Relaxed structures: F-43m CdS(110) on I-42d CdSiAs2(101)

3 cells of CdS(110) on 2 of CdSiAs2(101), with [001] along [010]; the film is strained by +0.7% and −0.2% in the plane and −0.3% along its normal. The learned potential PET-MAD placed the film on the substrate, for up to three pairs of terminations. DFT then relaxed up to 6 Å on each side of the interface, with the rest of the substrate held and the rest of the film rigid, and the same atoms of each slab alone.

The strained slab of F-43m CdS(110) alone (33 Cd and 33 S atoms), relaxed in r2SCAN+rVV10:
66
Lattice="5.8999 0 0 0 12.4103 0 0 0 34.56" pbc="T T F"
S 0.864 3.864 6.827
S 0.864 8.002 6.828
S 0.864 12.139 6.827
Cd 2.021 1.798 7.473
Cd 2.02 5.934 7.473
Cd 2.021 10.071 7.474
Cd 5.38 3.863 8.917
Cd 5.38 7.999 8.917
Cd 5.38 12.136 8.917
S 3.915 1.794 9.084
S 3.915 5.93 9.084
S 3.916 10.068 9.084
Cd 2.413 1.787 11.143
S 0.942 3.856 11.054
Cd 2.413 5.924 11.143
S 0.942 7.993 11.054
Cd 2.413 10.061 11.143
S 0.943 12.13 11.054
S 3.935 1.782 13.15
Cd 5.41 3.85 13.15
S 3.935 5.919 13.15
Cd 5.41 7.987 13.15
S 3.935 10.056 13.15
Cd 5.41 12.124 13.15
Cd 2.46 1.782 15.216
S 0.985 3.85 15.216
Cd 2.46 5.919 15.216
S 0.985 7.987 15.216
Cd 2.46 10.056 15.216
S 0.985 12.124 15.216
S 3.935 1.782 17.281
Cd 5.41 3.85 17.281
S 3.935 5.919 17.281
Cd 5.41 7.987 17.281
S 3.935 10.056 17.281
Cd 5.41 12.124 17.281
Cd 2.46 1.782 19.347
S 0.985 3.85 19.347
Cd 2.46 5.919 19.347
S 0.985 7.987 19.347
Cd 2.46 10.056 19.347
S 0.985 12.124 19.347
S 3.935 1.782 21.412
Cd 5.41 3.85 21.412
S 3.935 5.919 21.412
Cd 5.41 7.987 21.412
S 3.935 10.056 21.412
Cd 5.41 12.124 21.412
Cd 2.411 1.794 23.416
Cd 2.411 5.931 23.416
Cd 2.411 10.068 23.416
S 0.941 3.864 23.508
S 0.941 8.001 23.508
S 0.941 12.137 23.508
S 3.916 1.808 25.474
S 3.916 5.944 25.474
S 3.916 10.081 25.474
Cd 5.378 3.876 25.647
Cd 5.378 8.012 25.647
Cd 5.378 12.149 25.647
Cd 2.019 1.812 27.08
Cd 2.019 5.948 27.08
Cd 2.019 10.085 27.08
S 0.865 3.879 27.733
S 0.865 8.016 27.733
S 0.865 12.153 27.733
